Relaxed crystal structures

K3Bi3SnS8 (R-3m), relaxed in r2SCAN+rVV10:
{"group": "R-3m", "cell": {"a": 8.027, "c": 22.472}, "sites": [["K", "9d", 0.5, 0, 0.5], ["Bi", "9e", 0.5, 0, 0], ["Sn", "3a", 0, 0, 0], ["S", "6c", 0, 0, 0.262], ["S", "18h", 0.1532, 0.8468, 0.0663]]}

KLaHf2S6 (Pmc21), relaxed in r2SCAN+rVV10:
{"group": "Pmc2_1", "cell": {"a": 9.829, "b": 6.69, "c": 7.034}, "sites": [["La", "2a", 0, 0.7333, 0.06], ["K", "2b", 0.5, 0.774, 0.9137], ["Hf", "4c", 0.2546, 0.7538, 0.4761], ["S", "2a", 0, 0.8435, 0.4581], ["S", "2b", 0.5, 0.68, 0.4839], ["S", "4c", 0.1895, 0.4457, 0.2768], ["S", "4c", 0.2724, 0.0666, 0.6644]]}

KBiS2 (Fd-3m), relaxed in r2SCAN+rVV10:
{"group": "Fd-3m", "origin": 2, "cell": {"a": 11.929}, "sites": [["Bi", "16c", 0, 0, 0], ["K", "16d", 0.5, 0.5, 0.5], ["S", "32e", 0.2393, 0.2393, 0.2393]]}

K4LaBi3S8 (R-3m), relaxed in r2SCAN+rVV10:
{"group": "R-3m", "cell": {"a": 8.435, "c": 21.003}, "sites": [["La", "3a", 0, 0, 0], ["Bi", "9d", 0.5, 0, 0.5], ["K", "3b", 0, 0, 0.5], ["K", "9e", 0.5, 0, 0], ["S", "6c", 0, 0, 0.239], ["S", "18h", 0.1523, 0.8477, 0.0883]]}

K4YBi3S8 (R-3m), relaxed in r2SCAN+rVV10:
{"group": "R-3m", "cell": {"a": 8.415, "c": 20.498}, "sites": [["Y", "3a", 0, 0, 0], ["Bi", "9d", 0.5, 0, 0.5], ["K", "3b", 0, 0, 0.5], ["K", "9e", 0.5, 0, 0], ["S", "6c", 0, 0, 0.2398], ["S", "18h", 0.1488, 0.8512, 0.085]]}

K3Bi3HfS8 (R-3m), relaxed in r2SCAN+rVV10:
{"group": "R-3m", "cell": {"a": 8.419, "c": 19.737}, "sites": [["Hf", "3a", 0, 0, 0], ["Bi", "9d", 0.5, 0, 0.5], ["K", "9e", 0.5, 0, 0], ["S", "6c", 0, 0, 0.2408], ["S", "18h", 0.1411, 0.8589, 0.0795]]}

K3BaSrBi3S8 (R-3m), relaxed in r2SCAN+rVV10:
{"group": "R-3m", "cell": {"a": 8.373, "c": 21.791}, "sites": [["Ba", "3a", 0, 0, 0], ["Bi", "9d", 0.5, 0, 0.5], ["Sr", "3b", 0, 0, 0.5], ["K", "9e", 0.5, 0, 0], ["S", "6c", 0, 0, 0.2381], ["S", "18h", 0.1613, 0.8387, 0.0938]]}

K3RaSrBi3S8 (R-3m), relaxed in r2SCAN+rVV10:
{"group": "R-3m", "cell": {"a": 8.391, "c": 22.044}, "sites": [["Ra", "3a", 0, 0, 0], ["Bi", "9d", 0.5, 0, 0.5], ["Sr", "3b", 0, 0, 0.5], ["K", "9e", 0.5, 0, 0], ["S", "6c", 0, 0, 0.2376], ["S", "18h", 0.1623, 0.8377, 0.0951]]}

CsK3LaBi3S8 (R-3m), relaxed in r2SCAN+rVV10:
{"group": "R-3m", "cell": {"a": 8.339, "c": 22.69}, "sites": [["Cs", "3a", 0, 0, 0], ["Bi", "9d", 0.5, 0, 0.5], ["La", "3b", 0, 0, 0.5], ["K", "9e", 0.5, 0, 0], ["S", "6c", 0, 0, 0.2368], ["S", "18h", 0.1667, 0.8333, 0.0988]]}

CsK3AcBi3S8 (R-3m), relaxed in r2SCAN+rVV10:
{"group": "R-3m", "cell": {"a": 8.414, "c": 22.792}, "sites": [["Cs", "3a", 0, 0, 0], ["Bi", "9d", 0.5, 0, 0.5], ["Ac", "3b", 0, 0, 0.5], ["K", "9e", 0.5, 0, 0], ["S", "6c", 0, 0, 0.2363], ["S", "18h", 0.1634, 0.8366, 0.0982]]}

CsK3LaBi3S8 (R32), relaxed in r2SCAN:
{"group": "R32", "cell": {"a": 8.444, "c": 22.761}, "sites": [["Cs", "3a", 0, 0, 0], ["Bi", "9e", 0.5204, 0, 0.5], ["La", "3b", 0, 0, 0.5], ["K", "9d", 0.4899, 0, 0], ["S", "6c", 0, 0, 0.2353], ["S", "18f", 0.155, 0.818, 0.0983]]}

CsK3LaBi3S8 (R-3m), relaxed in r2SCAN:
{"group": "R-3m", "cell": {"a": 8.387, "c": 22.835}, "sites": [["Cs", "3a", 0, 0, 0], ["Bi", "9d", 0.5, 0, 0.5], ["La", "3b", 0, 0, 0.5], ["K", "9e", 0.5, 0, 0], ["S", "6c", 0, 0, 0.2362], ["S", "18h", 0.1666, 0.8334, 0.0993]]}

RbK3AcBi3S8 (R32), no spin, relaxed in r2SCAN+rVV10:
{"group": "R32", "cell": {"a": 8.403, "c": 22.29}, "sites": [["Rb", "3a", 0, 0, 0], ["Bi", "9e", 0.5094, 0, 0.5], ["Ac", "3b", 0, 0, 0.5], ["K", "9d", 0.4923, 0, 0], ["S", "6c", 0, 0, 0.2368], ["S", "18f", 0.1535, 0.8278, 0.0957]]}

RbK3AcBi3S8 (R32), relaxed in r2SCAN+rVV10:
{"group": "R32", "cell": {"a": 8.402, "c": 22.291}, "sites": [["Rb", "3a", 0, 0, 0], ["Bi", "9e", 0.5094, 0, 0.5], ["Ac", "3b", 0, 0, 0.5], ["K", "9d", 0.4923, 0, 0], ["S", "6c", 0, 0, 0.2368], ["S", "18f", 0.1535, 0.8277, 0.0957]]}
